Relaxed structures: Ra2LuMoO6

Films of Ra2LuMoO6 with (110) faces were cut to different thicknesses. Each has the bulk's composition, and bare surfaces. The in-plane lattice was held at the bulk's, and all atoms relaxed.

Ra2LuMoO6 (Fm-3m), relaxed in r2SCAN+D3(BJ):
{"group": "Fm-3m", "cell": {"a": 8.381}, "sites": [["Lu", "4a", 0, 0, 0], ["Mo", "4b", 0, 0, 0.5], ["O", "24e", 0, 0, 0.264], ["Ra", "8c", 0.25, 0.25, 0.25]]}

The (110) surface of Ra2LuMoO6 (Fm-3m), 5.9 Å film, relaxed in r2SCAN:
20
Lattice="5.9437 0 0 0 8.4057 0 0 0 18.7398" pbc="T T F"
O 1.526 0 6.775
O 4.418 0 6.775
Mo 2.972 0 7.796
Ra 0 2.01 7.848
Ra 0 6.396 7.848
O 2.972 2.005 7.955
Lu 2.972 4.203 8.003
O 2.972 6.4 7.955
O 1.377 4.203 9.252
O 4.567 4.203 9.252
O 1.595 0 9.488
O 4.348 0 9.488
Lu 0 0 10.737
O 0 2.197 10.785
O 0 6.208 10.785
Ra 2.972 2.193 10.891
Mo 0 4.203 10.943
Ra 2.972 6.212 10.891
O 1.446 4.203 11.965
O 4.498 4.203 11.965

The (110) surface of Ra2LuMoO6 (Fm-3m), 5.9 Å film, relaxed in PBEsol:
20
Lattice="5.9036 0 0 0 8.349 0 0 0 18.7398" pbc="T T F"
O 1.499 0 6.789
O 4.405 0 6.789
Mo 2.952 0 7.811
Ra 0 1.981 7.878
Ra 0 6.368 7.878
O 2.952 1.999 7.957
Lu 2.952 4.174 7.999
O 2.952 6.35 7.957
O 1.361 4.174 9.252
O 4.542 4.174 9.252
O 1.591 0 9.488
O 4.313 0 9.488
Lu 0 0 10.741
O 0 2.175 10.783
O 0 6.174 10.783
Ra 2.952 2.193 10.861
Mo 0 4.174 10.929
Ra 2.952 6.155 10.861
O 1.453 4.174 11.95
O 4.45 4.174 11.95

The (110) surface of Ra2LuMoO6 (Fm-3m), 5.9 Å film, relaxed in r2SCAN+D3(BJ):
20
Lattice="5.9263 0 0 0 8.3811 0 0 0 18.7398" pbc="T T F"
O 1.518 0 6.771
O 4.409 0 6.771
Mo 2.963 0 7.794
Ra 0 2.006 7.845
Ra 0 6.375 7.845
O 2.963 2.002 7.952
Lu 2.963 4.191 8.005
O 2.963 6.379 7.952
O 1.372 4.191 9.257
O 4.554 4.191 9.257
O 1.591 0 9.482
O 4.336 0 9.482
Lu 0 0 10.735
O 0 2.189 10.788
O 0 6.192 10.788
Ra 2.963 2.184 10.894
Mo 0 4.191 10.946
Ra 2.963 6.197 10.894
O 1.445 4.191 11.969
O 4.481 4.191 11.969

The (110) surface of Ra2LuMoO6 (Fm-3m), 8.9 Å film, relaxed in r2SCAN:
30
Lattice="5.9437 0 0 0 8.4057 0 0 0 21.6916" pbc="T T F"
O 1.537 0 6.624
O 4.406 0 6.624
Mo 2.972 0 7.671
Ra 0 1.928 7.848
O 2.972 2.04 7.804
O 2.972 6.366 7.804
Ra 0 6.478 7.848
Lu 2.972 4.203 8.071
O 1.555 0 9.294
O 4.389 0 9.294
O 1.393 4.203 9.336
O 4.55 4.203 9.336
Lu 0 0 10.846
Ra 2.972 1.991 10.846
O 0 2.261 10.846
Mo 0 4.203 10.846
O 0 6.144 10.846
Ra 2.972 6.415 10.846
O 1.555 0 12.398
O 4.389 0 12.398
O 1.393 4.203 12.356
O 4.55 4.203 12.356
Lu 2.972 4.203 13.621
Ra 0 1.928 13.844
Ra 0 6.478 13.844
O 2.972 2.04 13.888
O 2.972 6.366 13.888
Mo 2.972 0 14.02
O 1.537 0 15.068
O 4.406 0 15.068

The (110) surface of Ra2LuMoO6 (Fm-3m), 8.9 Å film, relaxed in PBEsol:
30
Lattice="5.9036 0 0 0 8.349 0 0 0 21.6916" pbc="T T F"
O 1.51 0 6.65
O 4.394 0 6.65
Mo 2.952 0 7.699
O 2.952 2.029 7.828
O 2.952 6.32 7.828
Ra 0 1.898 7.883
Ra 0 6.451 7.883
Lu 2.952 4.174 8.091
O 1.556 0 9.303
O 4.348 0 9.303
O 1.393 4.174 9.387
O 4.51 4.174 9.387
Lu 0 0 10.846
Ra 2.952 1.971 10.846
O 0 2.219 10.846
Mo 0 4.174 10.846
O 0 6.13 10.846
Ra 2.952 6.378 10.846
O 1.393 4.174 12.304
O 4.51 4.174 12.304
O 1.556 0 12.388
O 4.348 0 12.388
Lu 2.952 4.174 13.601
Ra 0 1.898 13.808
Ra 0 6.451 13.808
O 2.952 2.029 13.864
O 2.952 6.32 13.864
Mo 2.952 0 13.992
O 1.51 0 15.042
O 4.394 0 15.042

The (110) surface of Ra2LuMoO6 (Fm-3m), 8.9 Å film, relaxed in r2SCAN+D3(BJ):
30
Lattice="5.9263 0 0 0 8.3811 0 0 0 21.6916" pbc="T T F"
O 1.529 0 6.624
O 4.398 0 6.624
Mo 2.963 0 7.672
O 2.963 2.034 7.806
O 2.963 6.347 7.806
Ra 0 1.926 7.852
Ra 0 6.455 7.852
Lu 2.963 4.191 8.071
O 1.553 0 9.294
O 4.373 0 9.294
O 1.39 4.191 9.339
O 4.537 4.191 9.339
Lu 0 0 10.846
Ra 2.963 1.987 10.846
O 0 2.251 10.846
Mo 0 4.191 10.846
O 0 6.13 10.846
Ra 2.963 6.394 10.846
O 1.553 0 12.397
O 4.373 0 12.397
O 1.39 4.191 12.352
O 4.537 4.191 12.352
Lu 2.963 4.191 13.62
Ra 0 1.926 13.839
Ra 0 6.455 13.839
O 2.963 2.034 13.885
O 2.963 6.347 13.885
Mo 2.963 0 14.019
O 1.529 0 15.067
O 4.398 0 15.067

The (110) surface of Ra2LuMoO6 (Fm-3m), 11.8 Å film, relaxed in r2SCAN:
40
Lattice="5.9437 0 0 0 8.4057 0 0 0 24.6434" pbc="T T F"
O 1.538 0 6.638
O 4.406 0 6.638
Mo 2.972 0 7.689
O 2.972 2.045 7.803
O 2.972 6.361 7.803
Ra 0 1.92 7.861
Ra 0 6.486 7.861
Lu 2.972 4.203 8.042
O 1.559 0 9.305
O 4.385 0 9.305
O 1.408 4.203 9.333
O 4.536 4.203 9.333
Ra 2.972 2.034 10.824
O 0 2.231 10.784
Mo 0 4.203 10.824
O 0 6.175 10.784
Ra 2.972 6.372 10.824
Lu 0 0 10.862
O 1.408 4.203 12.204
O 4.535 4.203 12.204
O 1.564 0 12.439
O 4.38 0 12.439
Mo 2.972 0 13.82
Ra 0 2.169 13.819
Lu 2.972 4.203 13.781
Ra 0 6.237 13.819
O 2.972 1.972 13.859
O 2.972 6.433 13.859
O 1.564 0 15.31
O 4.38 0 15.31
O 1.413 4.203 15.339
O 4.531 4.203 15.339
Lu 0 0 16.602
O 0 2.158 16.84
Ra 2.972 2.283 16.782
Ra 2.972 6.122 16.782
O 0 6.248 16.84
Mo 0 4.203 16.954
O 1.434 4.203 18.005
O 4.51 4.203 18.005

The (110) surface of Ra2LuMoO6 (Fm-3m), 11.8 Å film, relaxed in PBEsol:
40
Lattice="5.9036 0 0 0 8.349 0 0 0 24.6434" pbc="T T F"
O 1.514 0 6.675
O 4.39 0 6.675
Mo 2.952 0 7.731
O 2.952 2.026 7.843
O 2.952 6.323 7.843
Ra 0 1.894 7.905
Ra 0 6.455 7.905
Lu 2.952 4.174 8.059
O 1.557 0 9.331
O 4.346 0 9.331
O 1.403 4.174 9.362
O 4.501 4.174 9.362
Ra 2.952 2.022 10.838
O 0 2.204 10.792
Mo 0 4.174 10.829
O 0 6.145 10.792
Ra 2.952 6.327 10.838
Lu 0 0 10.88
O 1.398 4.174 12.204
O 4.506 4.174 12.204
O 1.554 0 12.44
O 4.35 0 12.44
Mo 2.952 0 13.814
Ra 0 2.152 13.806
Lu 2.952 4.174 13.763
Ra 0 6.197 13.806
O 2.952 1.97 13.851
O 2.952 6.379 13.851
O 1.549 0 15.281
O 4.355 0 15.281
O 1.395 4.174 15.313
O 4.509 4.174 15.313
Lu 0 0 16.584
Ra 2.952 2.28 16.739
Ra 2.952 6.069 16.739
O 0 2.149 16.801
O 0 6.2 16.801
Mo 0 4.174 16.913
O 1.438 4.174 17.968
O 4.465 4.174 17.968

The (110) surface of Ra2LuMoO6 (Fm-3m), 11.8 Å film, relaxed in r2SCAN+D3(BJ):
40
Lattice="5.9263 0 0 0 8.3811 0 0 0 24.6434" pbc="T T F"
O 1.529 0 6.641
O 4.397 0 6.641
Mo 2.963 0 7.693
O 2.963 2.039 7.809
O 2.963 6.343 7.809
Ra 0 1.919 7.867
Ra 0 6.462 7.867
Lu 2.963 4.191 8.046
O 1.556 0 9.307
O 4.37 0 9.307
O 1.404 4.191 9.34
O 4.522 4.191 9.34
Ra 2.963 2.03 10.828
O 0 2.222 10.789
Mo 0 4.191 10.828
O 0 6.159 10.789
Ra 2.963 6.351 10.828
Lu 0 0 10.862
O 1.406 4.191 12.207
O 4.521 4.191 12.207
O 1.557 0 12.436
O 4.369 0 12.436
Mo 2.963 0 13.815
Ra 0 2.161 13.815
Lu 2.963 4.191 13.781
Ra 0 6.221 13.815
O 2.963 1.968 13.855
O 2.963 6.413 13.855
O 1.559 0 15.303
O 4.368 0 15.303
O 1.407 4.191 15.337
O 4.519 4.191 15.337
Lu 0 0 16.598
O 0 2.152 16.835
Ra 2.963 2.272 16.776
Ra 2.963 6.11 16.776
O 0 6.229 16.835
Mo 0 4.191 16.95
O 1.434 4.191 18.002
O 4.492 4.191 18.002
